Relaxed surfaces of AsInZr2S2 (P-3m1)

Miller indices refer to the conventional cell with roughly a = 3.7 Å, c = 10.5 Å. A slab's termination, or an adsorbate's site, needn't be the most stable one. Unless it was free, the lattice is the bulk crystal's, which may come from another functional.

A (0001) slab (1 As, 1 In, 2 S and 2 Zr atoms), relaxed in RPBE with the first 3 atoms held:
6
Lattice="3.7551 0 0 -1.8775 3.252 0 0 0 24.1206" pbc="T T F"
S 0 2.168 6.283
Zr 1.878 1.084 7.695
As 0 0 9.356
Zr 0 2.168 10.981
S 1.878 1.084 12.472
In 1.877 1.084 15.305

A (0001) slab with CO added as an adsorbate (3 As, 1 C, 3 In, 1 O, 6 S and 6 Zr atoms), relaxed in RPBE with the first 9 atoms held:
20
Lattice="0 6.504 0 -5.6326 3.252 0 0 0 24.1206" pbc="T T F"
In -3.756 4.333 6.324
In -0.001 4.333 6.324
In -1.878 7.585 6.324
S -1.878 1.084 9.159
S -3.755 4.336 9.159
S 0 4.336 9.159
Zr -3.755 2.168 10.647
Zr 0 2.168 10.647
Zr -1.878 5.42 10.647
As -5.631 3.251 12.273
As -1.878 3.251 12.273
As -3.755 6.503 12.273
Zr -3.752 4.334 13.938
Zr -5.632 7.583 13.935
Zr -1.878 7.586 13.934
S 0 2.166 15.345
S -1.876 5.419 15.345
S -3.755 8.671 15.345
O -2.106 2.918 19.293
C -2.513 1.91 19.635

A (0001) slab with CO added as an adsorbate (3 As, 1 C, 3 In, 1 O, 6 S and 6 Zr atoms), relaxed in RPBE with the first 9 atoms held:
20
Lattice="0 6.504 0 -5.6326 3.252 0 0 0 24.1206" pbc="T T F"
S -3.755 2.168 6.283
S 0 2.168 6.283
S -1.878 5.42 6.283
Zr -1.877 1.084 7.695
Zr -3.755 4.336 7.695
Zr 0 4.336 7.695
As 0 0 9.356
As -1.878 3.252 9.356
As -3.755 6.504 9.356
Zr -3.768 2.176 10.983
Zr -5.63 5.408 10.979
Zr -1.866 5.424 10.979
S -1.881 1.086 12.473
S -3.75 4.341 12.479
S -0.002 4.329 12.479
In -2.153 7.743 15.245
In -0.097 3.945 15.253
In -3.464 4.617 15.254
C -1.159 6.894 19.472
O -0.129 0.259 19.941

A (0001) slab (3 As, 3 In, 6 S and 6 Zr atoms), relaxed in RPBE with the first 9 atoms held:
18
Lattice="0 6.504 0 -5.6326 3.252 0 0 0 24.1206" pbc="T T F"
S -3.755 2.168 6.283
S 0 2.168 6.283
S -1.878 5.42 6.283
Zr -1.877 1.084 7.695
Zr -3.755 4.336 7.695
Zr 0 4.336 7.695
As 0 0 9.356
As -1.878 3.252 9.356
As -3.755 6.504 9.356
Zr -3.768 2.176 10.983
Zr -5.63 5.408 10.979
Zr -1.866 5.424 10.979
S -1.881 1.086 12.473
S -3.75 4.341 12.479
S -0.002 4.329 12.479
In -2.153 7.743 15.245
In -0.097 3.945 15.253
In -3.464 4.617 15.254
